Relaxed structures from a DFT study of an O vacancy in a stack of monoclinic HfO2(010) between W(110) electrodes

They can include metastable forms and reference structures, such as a clean host or a free molecule. Learned potentials proposed many of the starting structures, and made any amorphous part.

A periodic cell (Hf56O111W75), relaxed in r2SCAN:
242
Lattice="10.59 0 0 -1.6816 10.0883 0 0.0803 -0.7164 30.0287" pbc="T T T"
W 0.421 3.41 0.005
W 5.711 4.898 -0.002
W 3.257 6.869 0.044
W 6.081 7.57 0.024
W 5.512 2.262 0.084
W 0.705 6.207 0.079
W 3.172 4.231 0.19
W 8.466 5.538 0.178
W 4.067 0.475 2.178
W 6.798 1.156 2.166
W 9.501 1.823 2.18
W 1.616 2.484 2.214
W 7.041 3.847 2.247
W 9.764 4.5 2.234
W 7.305 6.537 2.241
W -0.566 7.207 2.248
W 2.147 7.889 2.232
W 4.846 8.56 2.185
W 7.584 9.222 2.192
W -0.296 9.894 2.187
W 4.331 3.162 2.254
W 1.869 5.186 2.27
W 4.622 5.865 2.27
W 8.032 0.144 4.411
W 0.153 0.819 4.442
W 5.573 2.157 4.443
W 8.287 2.83 4.438
W 6.092 7.555 4.442
W 8.802 8.217 4.449
W 0.903 8.902 4.448
W 3.628 9.567 4.428
W 2.854 1.49 4.451
W 0.4 3.501 4.474
W 3.11 4.177 4.495
W 5.829 4.854 4.459
W 8.546 5.525 4.473
W 0.658 6.208 4.482
W 3.369 6.878 4.47
W 6.795 1.154 6.63
W 4.893 8.571 6.642
W 4.083 0.489 6.664
W 9.535 1.803 6.653
W 4.341 3.18 6.702
W 7.071 3.848 6.681
W 9.807 4.532 6.72
W 1.866 5.168 6.724
W 4.621 5.878 6.67
W 7.343 6.525 6.694
W -0.576 7.188 6.721
W 2.145 7.882 6.682
W 7.566 9.206 6.665
W -0.302 9.89 6.691
W 1.623 2.503 6.763
W 8.326 2.869 8.718
W 3.314 6.902 8.736
W 3.646 9.575 8.799
W 8.021 0.171 8.912
W 0.02 0.761 8.868
W 2.934 1.508 8.929
W 5.616 2.138 8.899
W 3.175 4.236 8.863
W 5.878 4.874 8.889
W 6.061 7.529 8.873
W 0.831 8.927 8.89
W 0.608 6.232 8.999
W 8.781 8.193 8.961
W 0.446 3.502 9.126
W 8.536 5.482 9.07
O 2.283 3.04 10.319
O 2.595 0.132 10.621
O 0.046 1.88 10.578
O 4.483 4.787 10.568
O 3.6 9.546 10.817
O 7.949 0.077 10.884
O 5.544 7.546 10.872
O 5.894 2.373 11.016
Hf 7.299 8.515 11.436
Hf 7.836 3.461 11.516
Hf 1.961 8.643 11.539
Hf 3.964 2.936 11.579
Hf 0.995 0.746 11.937
Hf 0.16 5.719 11.923
Hf 5.458 5.909 12.014
Hf 6.356 0.566 12.103
O 1.848 6.847 12.507
O 2.665 1.778 12.678
O 7.936 1.858 12.747
O 7.176 6.863 12.684
O 9.247 4.401 12.788
O 8.524 9.507 12.881
O 4.023 4.407 13.049
O 6.626 4.409 12.998
O 1.26 4.496 13.114
O 0.582 9.37 13.085
O 3.188 9.479 13.193
O 5.164 1.92 13.3
O -0.775 6.866 13.318
O 5.861 9.406 13.27
O 0.091 1.803 13.449
O 4.452 6.88 13.443
Hf 8.965 0.732 14.123
Hf 2.732 5.773 14.053
Hf 8.126 5.764 14.055
Hf 3.593 0.718 14.173
Hf 0.122 3.507 14.536
Hf -0.732 8.538 14.524
Hf 5.374 3.549 14.597
Hf 4.53 8.558 14.637
O 8.974 2.465 15.227
O 2.768 7.49 15.228
O 8.131 7.498 15.184
O 3.687 2.457 15.285
O 6.83 4.897 15.541
O 2.35 -0.151 15.616
O 10.323 -0.152 15.627
O 1.548 4.899 15.614
O 9.485 4.915 15.6
O 5.002 -0.133 15.735
O 7.683 -0.117 15.678
O 4.176 4.917 15.672
O 6.329 2.434 15.995
O 1.026 2.464 16.027
O 0.163 7.496 16.02
O 5.478 7.497 16.064
Hf 2.748 3.524 16.722
Hf 8.046 3.511 16.682
Hf 1.903 8.547 16.735
Hf 7.223 8.556 16.687
Hf 1.004 0.732 17.14
Hf 0.172 5.764 17.124
Hf 5.461 5.766 17.144
Hf 6.309 0.725 17.171
O 2.714 1.787 17.834
O 8.027 1.804 17.833
O 1.901 6.813 17.821
O 7.212 6.817 17.784
O 9.337 4.387 18.146
O 4.027 4.38 18.191
O 6.676 4.375 18.211
O 3.194 9.413 18.216
O 8.496 9.431 18.162
O 1.386 4.385 18.281
O 0.543 9.43 18.264
O 5.853 9.417 18.274
O 0.094 1.787 18.621
O 5.355 1.799 18.608
O -0.726 6.83 18.616
O 4.558 6.806 18.633
Hf 3.652 0.749 19.308
Hf 8.963 0.729 19.284
Hf 2.814 5.752 19.314
Hf 8.124 5.776 19.252
Hf 5.393 3.53 19.728
Hf 4.577 8.529 19.729
Hf -0.723 8.555 19.735
Hf 0.127 3.513 19.753
O 9 2.439 20.416
O 2.84 7.48 20.407
O 8.137 7.489 20.382
O 3.683 2.46 20.459
O 6.841 4.917 20.696
O 5.023 -0.16 20.832
O 2.387 -0.143 20.786
O 7.682 -0.142 20.764
O 10.326 -0.142 20.839
O 1.545 4.923 20.815
O 9.499 4.911 20.842
O 4.2 4.905 20.858
O 6.366 2.428 21.12
O 1.039 2.464 21.218
O 0.193 7.496 21.22
O 5.482 7.484 21.231
Hf 8.046 3.599 21.78
Hf 2.757 3.569 21.948
Hf 1.918 8.508 21.871
Hf 7.222 8.526 21.866
Hf 6.3 0.709 22.236
Hf 1.019 0.751 22.323
Hf 0.182 5.807 22.404
Hf 5.391 5.772 22.432
O 2.697 1.86 23.099
O 7.876 1.892 23.06
O 1.893 6.863 23.091
O 7.165 6.874 23.091
O 6.686 4.333 23.226
O 3.227 9.39 23.334
O 5.89 9.418 23.32
O 8.56 9.379 23.342
O 3.91 4.53 23.369
O 9.274 4.493 23.375
O 0.596 9.438 23.407
O 1.325 4.38 23.502
O 0.044 1.789 23.785
O 5.336 1.79 23.773
O -0.676 6.927 23.884
O 4.52 6.887 23.878
Hf 3.683 0.633 24.356
Hf 8.969 0.623 24.386
Hf 8.165 5.88 24.509
Hf 2.815 5.764 24.603
Hf 6.742 2.891 24.714
Hf -0.041 3.543 24.96
Hf -0.609 8.722 25.043
Hf 4.615 8.652 24.952
O 8.724 2.48 25.336
O 7.363 0.297 25.583
O 6.829 4.824 25.619
O 4.978 0.029 25.899
O 2.432 0.095 25.857
O 1.172 5.153 25.932
O 3.121 7.478 25.927
O 10.141 -0.228 25.994
O 8.669 7.277 26.002
O 9.276 4.747 26.159
O 5.875 7.619 26.27
O 3.669 4.932 26.425
O 0.754 2.551 26.536
O 0.549 7.803 26.461
O 6.158 2.627 26.611
Hf 2.01 9.068 27.218
Hf -0.297 6.174 27.29
Hf 7.515 4.125 27.428
Hf 6.43 0.758 27.458
Hf 10.012 1.223 27.529
Hf 2.149 4.025 27.472
Hf 4.473 6.58 27.484
Hf 7.463 8.092 27.499
O 8.242 -0.256 27.897
O 8.315 2.237 27.9
O 4.011 8.778 27.874
O 5.956 5.257 28.21
O 8.464 5.998 28.282
O 4.448 0.865 28.376
O 0.35 4.476 28.361
O 2.301 2.428 28.748
W 2.966 0.724 29.879
W 3.69 8.716 29.911
W 8.131 -0.564 29.977
W 0.269 0.008 29.96
W 8.339 2.199 29.961
W 8.913 7.458 30.002
W 0.992 8.171 29.988

A periodic cell (Hf56O111W75), relaxed in HSE06:
242
Lattice="10.59 0 0 -1.6816 10.0883 0 0.0803 -0.7164 30.0287" pbc="T T T"
W 5.711 4.893 0.008
W 6.11 7.561 0.031
W 5.503 2.251 0.073
W 0.71 6.184 0.081
W 3.259 6.868 0.062
W 3.169 4.225 0.196
W 8.482 5.518 0.171
W 4.074 0.467 2.185
W 6.805 1.149 2.157
W 9.51 1.817 2.165
W 1.62 2.479 2.207
W 4.337 3.155 2.245
W 7.048 3.836 2.242
W 9.768 4.49 2.232
W 7.318 6.529 2.235
W -0.559 7.196 2.241
W 2.152 7.877 2.24
W 4.858 8.553 2.188
W 7.59 9.215 2.185
W -0.294 9.889 2.172
W 1.873 5.175 2.266
W 4.636 5.858 2.271
W 8.043 0.137 4.403
W 0.158 0.814 4.432
W 2.861 1.479 4.438
W 5.584 2.148 4.439
W 8.294 2.822 4.425
W 5.837 4.845 4.446
W 6.103 7.547 4.434
W 8.811 8.213 4.437
W 0.91 8.891 4.443
W 3.636 9.562 4.425
W 0.408 3.491 4.464
W 3.121 4.168 4.489
W 8.555 5.515 4.467
W 0.667 6.2 4.474
W 3.378 6.87 4.463
W 6.803 1.15 6.621
W 9.543 1.797 6.647
W 4.903 8.568 6.636
W 4.094 0.478 6.658
W 1.634 2.493 6.748
W 4.348 3.169 6.689
W 7.085 3.84 6.678
W 9.817 4.525 6.699
W 1.876 5.157 6.71
W 4.632 5.87 6.657
W 7.353 6.525 6.681
W -0.568 7.178 6.709
W 2.16 7.873 6.67
W 7.573 9.202 6.652
W -0.293 9.882 6.682
W 8.332 2.863 8.702
W 3.338 6.888 8.715
W 3.188 4.224 8.845
W 3.657 9.566 8.793
W 8.029 0.165 8.913
W 0.03 0.757 8.851
W 2.94 1.497 8.915
W 5.624 2.129 8.892
W 5.876 4.873 8.868
W 6.068 7.524 8.851
W 8.794 8.19 8.944
W 0.848 8.923 8.877
W 0.628 6.219 8.956
W 0.464 3.491 9.103
W 8.54 5.467 9.059
O 2.283 3.029 10.28
O 0.066 1.876 10.548
O 2.6 0.127 10.611
O 4.482 4.787 10.559
O 3.608 9.494 10.812
O 7.969 0.049 10.878
O 5.571 7.539 10.857
O 5.88 2.385 11.009
Hf 7.321 8.489 11.422
Hf 7.809 3.475 11.511
Hf 1.951 8.652 11.545
Hf 3.956 2.946 11.563
Hf 0.992 0.747 11.925
Hf 0.123 5.731 11.909
Hf 5.447 5.921 12.005
Hf 6.358 0.566 12.06
O 1.818 6.851 12.492
O 2.657 1.784 12.662
O 7.931 1.864 12.719
O 7.147 6.875 12.712
O 9.223 4.418 12.788
O 8.515 9.512 12.882
O 4.007 4.416 13.046
O 6.609 4.422 12.996
O 1.225 4.522 13.116
O 0.571 9.387 13.084
O 3.178 9.5 13.182
O 5.153 1.932 13.286
O -0.797 6.877 13.317
O 5.838 9.438 13.275
O 0.078 1.807 13.439
O 4.42 6.894 13.422
Hf 2.712 5.784 14.044
Hf 8.952 0.741 14.114
Hf 8.115 5.774 14.064
Hf 3.588 0.734 14.165
Hf 0.11 3.507 14.533
Hf -0.744 8.548 14.525
Hf 5.357 3.556 14.593
Hf 4.519 8.565 14.629
O 8.961 2.473 15.22
O 2.761 7.496 15.225
O 8.136 7.501 15.204
O 3.68 2.466 15.283
O 6.822 4.896 15.549
O 2.342 -0.146 15.613
O 10.314 -0.149 15.63
O 1.54 4.899 15.614
O 9.478 4.912 15.607
O 4.995 -0.134 15.734
O 7.677 -0.117 15.686
O 4.169 4.918 15.68
O 6.319 2.447 16.003
O 1.023 2.471 16.029
O 0.164 7.502 16.017
O 5.478 7.502 16.057
Hf 2.74 3.531 16.727
Hf 8.037 3.516 16.687
Hf 1.89 8.555 16.73
Hf 7.214 8.559 16.698
Hf 0.996 0.741 17.143
Hf 0.163 5.772 17.124
Hf 6.308 0.737 17.165
Hf 5.455 5.783 17.156
O 2.712 1.791 17.836
O 8.019 1.81 17.831
O 1.881 6.827 17.828
O 7.197 6.823 17.808
O 4.023 4.395 18.205
O 6.67 4.391 18.24
O 9.326 4.401 18.157
O 3.187 9.433 18.221
O 8.486 9.446 18.172
O 1.376 4.399 18.278
O 0.534 9.44 18.259
O 5.846 9.439 18.283
O 0.078 1.795 18.629
O 5.372 1.8 18.638
O -0.745 6.828 18.621
O 4.54 6.829 18.634
Hf 8.947 0.746 19.301
Hf 3.654 0.751 19.31
Hf 2.811 5.774 19.309
Hf 8.116 5.776 19.287
Hf 5.392 3.529 19.744
Hf -0.732 8.55 19.732
Hf 4.569 8.575 19.74
Hf 0.104 3.52 19.75
O 3.678 2.469 20.443
O 8.967 2.473 20.412
O 2.855 7.492 20.42
O 8.142 7.499 20.399
O 2.389 -0.155 20.775
O 7.665 -0.118 20.782
O 1.541 4.913 20.808
O 6.833 4.907 20.752
O 5.028 -0.14 20.869
O 10.32 -0.144 20.852
O 4.184 4.908 20.876
O 9.485 4.903 20.875
O 1.053 2.459 21.2
O 6.314 2.467 21.222
O 0.207 7.489 21.214
O 5.512 7.502 21.2
Hf 2.743 3.538 21.922
Hf 8.033 3.539 21.882
Hf 1.92 8.526 21.862
Hf 7.224 8.559 21.884
Hf 1.018 0.74 22.322
Hf 6.303 0.766 22.344
Hf 5.45 5.817 22.346
Hf 0.179 5.792 22.385
O 7.99 1.807 23.006
O 2.709 1.832 23.08
O 1.9 6.859 23.083
O 7.198 6.868 23.066
O 3.225 9.403 23.348
O 5.851 9.372 23.327
O 4.011 4.44 23.4
O 6.667 4.392 23.353
O 9.305 4.421 23.399
O 0.583 9.414 23.4
O 8.545 9.39 23.386
O 1.38 4.388 23.484
O 0.081 1.798 23.736
O 5.274 1.873 23.893
O 4.53 6.827 23.86
O -0.697 6.877 23.868
Hf 3.67 0.59 24.368
Hf 8.94 0.66 24.393
Hf 8.157 5.787 24.489
Hf 2.789 5.77 24.565
Hf 5.428 3.669 24.909
Hf 0.028 3.472 24.975
Hf 4.647 8.611 24.96
Hf -0.61 8.663 25.046
O 7.4 0.166 25.621
O 9.161 2.191 25.657
O 6.69 5.065 25.738
O 4.977 -0.059 25.889
O 2.435 0.041 25.86
O 3.78 4.419 26.029
O 1.238 5.142 25.955
O 8.702 7.207 25.997
O 3.21 7.31 25.988
O 10.172 -0.344 26.098
O 9.242 4.671 26.11
O 5.906 7.638 26.305
O 0.969 2.533 26.512
O 6.131 2.689 26.519
O 0.584 7.756 26.457
Hf -0.278 6.118 27.282
Hf 1.999 9.066 27.264
Hf 6.435 0.795 27.394
Hf 9.962 1.301 27.427
Hf 2.231 3.939 27.426
Hf 7.489 4.122 27.408
Hf 7.535 8.166 27.429
Hf 4.554 6.71 27.616
O 8.251 -0.223 27.913
O 8.209 2.216 27.91
O 4.015 8.805 27.894
O 4.44 0.884 28.336
O 0.442 4.439 28.334
O 5.971 5.303 28.269
O 8.507 5.92 28.288
O 2.29 2.413 28.785
W 2.99 0.726 29.885
W 3.694 8.712 29.945
W 8.139 -0.579 29.963
W 0.288 -0.01 29.97
W 8.332 2.201 29.953
W 0.488 2.71 30.003
W 8.921 7.436 29.98
W 0.994 8.174 29.992

A periodic cell (Hf56O111W75), relaxed in HSE06:
242
Lattice="10.59 0 0 -1.6816 10.0883 0 0.0803 -0.7164 30.0287" pbc="T T T"
W 5.757 4.893 0.015
W 6.144 7.558 0.033
W 5.557 2.256 0.101
W 0.778 6.173 0.058
W 3.327 6.874 0.1
W 3.212 4.236 0.175
W 8.523 5.525 0.152
W 4.111 0.466 2.178
W 6.842 1.145 2.153
W 9.555 1.818 2.155
W 1.662 2.477 2.197
W 4.375 3.161 2.241
W 7.097 3.84 2.246
W 9.816 4.491 2.212
W 7.359 6.53 2.224
W -0.52 7.195 2.23
W 2.192 7.879 2.237
W 4.899 8.556 2.185
W 7.634 9.216 2.184
W -0.258 9.887 2.172
W 1.914 5.169 2.253
W 4.672 5.856 2.275
W 8.083 0.14 4.401
W 0.196 0.817 4.428
W 2.9 1.483 4.433
W 5.623 2.149 4.435
W 8.334 2.824 4.417
W 5.879 4.849 4.442
W 6.142 7.549 4.429
W 8.848 8.212 4.431
W 0.946 8.893 4.443
W 3.675 9.563 4.422
W 0.448 3.492 4.455
W 3.157 4.169 4.485
W 8.596 5.517 4.462
W 0.704 6.201 4.466
W 3.415 6.872 4.46
W 6.841 1.151 6.62
W 9.578 1.799 6.645
W 4.938 8.57 6.632
W 4.128 0.482 6.652
W 1.667 2.495 6.744
W 4.384 3.171 6.685
W 7.122 3.839 6.676
W -0.738 4.526 6.691
W 1.912 5.16 6.704
W 4.67 5.871 6.653
W 7.391 6.526 6.676
W -0.531 7.179 6.706
W 2.195 7.876 6.665
W 7.61 9.203 6.651
W -0.258 9.883 6.674
W 8.362 2.866 8.703
W 3.37 6.889 8.709
W 3.217 4.228 8.841
W 6.106 7.526 8.845
W 3.683 9.572 8.79
W 8.054 0.165 8.915
W 0.058 0.756 8.854
W 2.964 1.5 8.912
W 5.65 2.128 8.888
W 5.906 4.873 8.863
W 8.822 8.191 8.947
W 0.876 8.928 8.869
W 8.566 5.468 9.047
W 0.657 6.225 8.952
W 0.498 3.495 9.097
O 2.304 3.037 10.271
O 0.088 1.879 10.537
O 2.611 0.134 10.605
O 4.519 4.778 10.553
O 5.58 7.519 10.836
O 3.618 9.464 10.809
O 7.972 0.039 10.875
O 5.882 2.384 11.006
Hf 7.324 8.483 11.427
Hf 7.796 3.472 11.516
Hf 3.961 2.946 11.575
Hf 1.945 8.656 11.558
Hf 0.988 0.747 11.935
Hf 0.109 5.733 11.915
Hf 5.431 5.926 12.023
Hf 6.351 0.561 12.054
O 1.801 6.853 12.49
O 2.648 1.788 12.659
O 7.924 1.858 12.707
O 7.131 6.875 12.716
O 9.203 4.424 12.778
O 8.504 9.512 12.881
O 3.989 4.424 13.038
O 6.592 4.42 12.991
O 1.205 4.526 13.119
O 0.558 9.39 13.081
O 3.163 9.51 13.176
O 5.139 1.937 13.279
O -0.814 6.879 13.315
O 5.823 9.436 13.271
O 0.065 1.807 13.435
O 4.397 6.903 13.419
Hf 8.937 0.738 14.12
Hf 2.693 5.785 14.055
Hf 8.1 5.773 14.076
Hf 3.572 0.739 14.176
Hf 0.092 3.505 14.541
Hf -0.762 8.547 14.533
Hf 5.338 3.558 14.602
Hf 4.5 8.571 14.637
O 8.937 2.476 15.211
O 2.739 7.502 15.223
O 8.117 7.501 15.205
O 3.656 2.474 15.278
O 6.799 4.896 15.545
O 2.319 -0.147 15.608
O 10.291 -0.147 15.625
O 1.519 4.9 15.613
O 9.457 4.911 15.601
O 4.972 -0.129 15.731
O 7.653 -0.118 15.679
O 4.145 4.923 15.677
O 6.293 2.444 15.998
O 0.998 2.471 16.03
O 0.143 7.501 16.017
O 5.451 7.502 16.056
Hf 2.713 3.536 16.741
Hf 8.009 3.512 16.692
Hf 1.865 8.557 16.74
Hf 7.186 8.559 16.708
Hf 0.136 5.771 17.133
Hf 0.968 0.741 17.151
Hf 6.282 0.735 17.176
Hf 5.422 5.789 17.17
O 2.689 1.785 17.823
O 7.997 1.803 17.82
O 1.853 6.831 17.834
O 7.166 6.821 17.809
O 9.293 4.401 18.15
O 3.99 4.41 18.209
O 6.637 4.387 18.232
O 3.159 9.435 18.222
O 8.458 9.444 18.166
O 1.345 4.399 18.273
O 0.505 9.438 18.256
O 5.814 9.434 18.278
O 0.054 1.791 18.631
O 5.347 1.802 18.636
O -0.771 6.822 18.624
O 4.509 6.837 18.645
Hf 8.915 0.739 19.31
Hf 3.626 0.754 19.315
Hf 2.778 5.796 19.333
Hf 8.082 5.767 19.294
Hf 5.356 3.531 19.75
Hf -0.755 8.541 19.739
Hf 0.066 3.517 19.752
Hf 4.535 8.574 19.767
O 3.627 2.488 20.405
O 8.919 2.479 20.392
O 8.115 7.491 20.396
O 2.816 7.511 20.453
O 6.791 4.904 20.744
O 10.289 -0.152 20.843
O 2.356 -0.15 20.768
O 7.637 -0.138 20.771
O 1.499 4.921 20.792
O 4.99 -0.128 20.881
O 4.145 4.903 20.902
O 9.44 4.903 20.875
O 0.999 2.47 21.207
O 6.267 2.464 21.219
O 0.178 7.51 21.229
O 5.48 7.483 21.206
Hf 2.702 3.536 21.922
Hf 7.98 3.528 21.892
Hf 7.185 8.541 21.879
Hf 1.886 8.585 21.925
Hf 1 0.717 22.309
Hf 6.242 0.773 22.37
Hf 0.141 5.79 22.364
Hf 5.415 5.799 22.379
O 2.715 1.799 22.974
O 7.992 1.776 22.972
O 7.162 6.848 23.066
O 1.858 6.884 23.098
O 5.808 9.365 23.322
O 1.334 4.4 23.445
O 6.607 4.367 23.357
O 9.273 4.373 23.404
O 3.951 4.454 23.448
O 8.502 9.358 23.377
O 0.528 9.451 23.433
O 3.174 9.475 23.403
O 0.083 1.75 23.759
O -0.729 6.838 23.849
O 5.325 1.873 23.885
O 4.478 6.855 23.857
Hf 8.903 0.633 24.369
Hf 3.596 0.802 24.522
Hf 8.105 5.743 24.476
Hf 2.747 5.79 24.541
Hf 0.012 3.421 24.946
Hf 4.564 8.652 24.921
Hf 5.292 3.597 24.99
Hf -0.644 8.603 25.019
O 7.375 0.135 25.626
O 9.102 2.165 25.638
O 6.693 5.01 25.747
O 2.397 -0.093 25.924
O 4.947 -0.038 25.945
O 1.317 4.969 25.938
O 8.613 7.183 25.926
O 3.107 7.387 25.967
O 10.135 -0.393 26.097
O 9.268 4.632 26.131
O 3.948 4.868 26.242
O 5.842 7.606 26.308
O 0.541 7.595 26.42
O 0.863 2.426 26.531
O 6.13 2.676 26.596
Hf 2.428 3.652 27.137
Hf 1.983 8.903 27.17
Hf -0.208 5.964 27.326
Hf 6.421 0.761 27.388
Hf 9.938 1.256 27.388
Hf 7.501 4.091 27.38
Hf 7.502 8.107 27.371
Hf 4.522 6.576 27.503
O 8.246 -0.262 27.916
O 8.215 2.186 27.92
O 4.01 8.733 27.889
O 6.017 5.304 28.281
O 8.539 5.966 28.259
O 0.607 4.332 28.354
O 4.526 0.843 28.455
O 2.345 2.403 28.779
W 8.172 -0.598 29.947
W 3.017 0.72 29.891
W 8.376 2.203 29.949
W 3.728 8.704 29.884
W 0.334 -0.012 29.983
W 0.54 2.724 29.959
W 8.956 7.434 29.974
W 1.03 8.16 29.987

A periodic cell (Hf56O111W75, net moment 1 μB), relaxed in HSE06:
242
Lattice="10.59 0 0 -1.6816 10.0883 0 0.0803 -0.7164 30.0287" pbc="T T T"
W 5.729 4.885 0.008
W 6.117 7.552 0.02
W 5.527 2.249 0.086
W 0.738 6.177 0.061
W 3.29 6.864 0.064
W 3.187 4.223 0.184
W 8.498 5.518 0.157
W 6.815 1.143 2.15
W 4.085 0.463 2.175
W 9.525 1.816 2.158
W 1.634 2.476 2.2
W 4.35 3.154 2.242
W 7.066 3.836 2.241
W 9.786 4.489 2.219
W 7.329 6.528 2.224
W -0.547 7.194 2.231
W 2.165 7.877 2.228
W 4.869 8.551 2.177
W 7.604 9.213 2.179
W -0.284 9.886 2.168
W 1.887 5.171 2.254
W 4.646 5.855 2.267
W 8.054 0.137 4.397
W 0.169 0.814 4.426
W 2.872 1.48 4.431
W 5.595 2.147 4.433
W 8.306 2.822 4.417
W 5.85 4.847 4.44
W 6.114 7.548 4.426
W 8.821 8.211 4.429
W 0.92 8.891 4.438
W 3.647 9.561 4.418
W 0.42 3.491 4.456
W 3.131 4.168 4.484
W 8.568 5.516 4.46
W 0.678 6.2 4.465
W 3.389 6.87 4.456
W 6.813 1.15 6.616
W 9.552 1.798 6.641
W 4.912 8.569 6.63
W 7.582 9.203 6.647
W 4.103 0.479 6.651
W 1.642 2.494 6.743
W 4.358 3.171 6.684
W 7.094 3.84 6.671
W -0.764 4.527 6.692
W 1.885 5.158 6.704
W 4.641 5.872 6.651
W 7.362 6.525 6.676
W -0.558 7.18 6.702
W 2.167 7.875 6.663
W -0.284 9.883 6.674
W 8.338 2.866 8.696
W 3.343 6.891 8.706
W 3.194 4.227 8.839
W 6.076 7.526 8.849
W 3.66 9.568 8.787
W 8.035 0.168 8.908
W 0.034 0.76 8.85
W 2.945 1.501 8.91
W 5.63 2.13 8.884
W 5.885 4.874 8.865
W 8.799 8.194 8.938
W 0.854 8.926 8.871
W 8.541 5.471 9.041
W 0.629 6.224 8.955
W 0.47 3.494 9.101
O 2.29 3.032 10.275
O 0.072 1.878 10.544
O 2.6 0.13 10.604
O 4.495 4.785 10.554
O 3.606 9.506 10.808
O 7.964 0.053 10.872
O 5.571 7.54 10.851
O 5.883 2.383 11.004
Hf 7.319 8.496 11.421
Hf 7.809 3.469 11.513
Hf 1.951 8.659 11.55
Hf 3.961 2.947 11.564
Hf 0.993 0.75 11.928
Hf 0.134 5.737 11.914
Hf 5.445 5.925 12.008
Hf 6.356 0.566 12.065
O 1.825 6.856 12.493
O 2.659 1.787 12.659
O 7.931 1.863 12.715
O 7.152 6.873 12.7
O 9.219 4.428 12.77
O 8.514 9.516 12.878
O 4.006 4.421 13.041
O 6.607 4.422 12.99
O 1.225 4.526 13.12
O 0.57 9.391 13.081
O 3.177 9.503 13.181
O 5.152 1.936 13.284
O -0.794 6.88 13.317
O 5.839 9.437 13.272
O 0.078 1.811 13.437
O 4.424 6.896 13.427
Hf 8.952 0.742 14.118
Hf 2.714 5.787 14.053
Hf 8.114 5.777 14.064
Hf 3.586 0.74 14.171
Hf 0.11 3.508 14.54
Hf -0.746 8.55 14.528
Hf 5.354 3.561 14.596
Hf 4.517 8.569 14.635
O 8.957 2.479 15.215
O 2.758 7.502 15.227
O 8.13 7.505 15.199
O 3.673 2.474 15.28
O 6.817 4.9 15.544
O 2.337 -0.143 15.61
O 10.309 -0.145 15.626
O 1.537 4.904 15.615
O 9.475 4.915 15.6
O 4.99 -0.128 15.733
O 7.671 -0.115 15.68
O 4.164 4.923 15.682
O 6.312 2.449 15.999
O 1.018 2.475 16.03
O 0.159 7.506 16.017
O 5.47 7.506 16.061
Hf 2.733 3.539 16.737
Hf 8.028 3.519 16.688
Hf 1.885 8.562 16.737
Hf 7.207 8.563 16.703
Hf 0.989 0.745 17.148
Hf 0.155 5.776 17.129
Hf 6.301 0.741 17.172
Hf 5.445 5.79 17.166
O 2.707 1.792 17.829
O 8.015 1.811 17.823
O 1.873 6.835 17.833
O 7.189 6.826 17.808
O 4.01 4.411 18.213
O 6.659 4.393 18.236
O 9.314 4.407 18.151
O 3.18 9.439 18.222
O 8.478 9.45 18.168
O 1.366 4.405 18.275
O 0.526 9.444 18.257
O 5.836 9.44 18.278
O 0.074 1.799 18.63
O 5.365 1.809 18.636
O -0.751 6.829 18.624
O 4.532 6.836 18.646
Hf 8.938 0.748 19.305
Hf 3.648 0.761 19.314
Hf 2.797 5.795 19.325
Hf 8.104 5.776 19.292
Hf -0.737 8.551 19.735
Hf 0.09 3.525 19.751
Hf 5.377 3.537 19.751
Hf 4.559 8.579 19.757
O 3.655 2.489 20.423
O 8.948 2.484 20.398
O 2.84 7.51 20.442
O 8.135 7.5 20.398
O 6.814 4.914 20.75
O 2.379 -0.142 20.771
O 7.662 -0.129 20.772
O 10.312 -0.141 20.846
O 1.521 4.929 20.799
O 5.017 -0.126 20.875
O 4.167 4.909 20.912
O 9.465 4.91 20.875
O 1.029 2.475 21.204
O 6.303 2.468 21.21
O 0.196 7.513 21.225
O 5.502 7.495 21.207
Hf 2.721 3.549 21.926
Hf 8.009 3.539 21.886
Hf 1.908 8.573 21.898
Hf 7.212 8.554 21.881
Hf 1.016 0.735 22.315
Hf 6.282 0.777 22.355
Hf 0.158 5.802 22.375
Hf 5.434 5.817 22.375
O 2.72 1.827 23.014
O 8.012 1.793 22.978
O 1.876 6.889 23.092
O 7.183 6.86 23.07
O 5.837 9.374 23.323
O 6.625 4.375 23.361
O 9.285 4.405 23.403
O 8.531 9.378 23.378
O 0.564 9.453 23.421
O 3.203 9.461 23.381
O 1.353 4.406 23.462
O 3.962 4.448 23.47
O 0.094 1.778 23.754
O 5.339 1.882 23.863
O -0.713 6.864 23.861
O 4.498 6.856 23.856
Hf 3.649 0.724 24.449
Hf 8.93 0.651 24.377
Hf 8.131 5.767 24.488
Hf 2.758 5.811 24.558
Hf 4.609 8.65 24.936
Hf 0.018 3.454 24.96
Hf 5.348 3.632 24.954
Hf -0.619 8.643 25.033
O 7.401 0.154 25.625
O 9.136 2.181 25.647
O 6.691 5.031 25.742
O 2.43 -0.031 25.894
O 4.979 -0.025 25.923
O 1.27 5.064 25.937
O 8.671 7.189 25.975
O 3.132 7.398 25.961
O 10.16 -0.367 26.094
O 9.252 4.65 26.124
O 3.901 4.806 26.229
O 5.868 7.613 26.294
O 0.558 7.678 26.441
O 0.921 2.49 26.521
O 6.124 2.681 26.563
Hf 2.008 8.974 27.2
Hf 2.297 3.842 27.323
Hf -0.266 6.06 27.303
Hf 6.432 0.774 27.393
Hf 9.953 1.278 27.403
Hf 7.493 4.095 27.39
Hf 7.507 8.127 27.399
Hf 4.528 6.589 27.507
O 8.254 -0.248 27.914
O 8.208 2.189 27.91
O 4.023 8.752 27.883
O 0.531 4.389 28.328
O 5.99 5.282 28.272
O 8.503 5.943 28.274
O 4.483 0.84 28.406
O 2.312 2.398 28.782
W 2.998 0.717 29.887
W 8.351 2.199 29.947
W 3.709 8.7 29.893
W 8.153 -0.593 29.954
W 0.308 -0.015 29.975
W 0.505 2.712 29.981
W 8.93 7.433 29.974
W 1.008 8.161 29.983
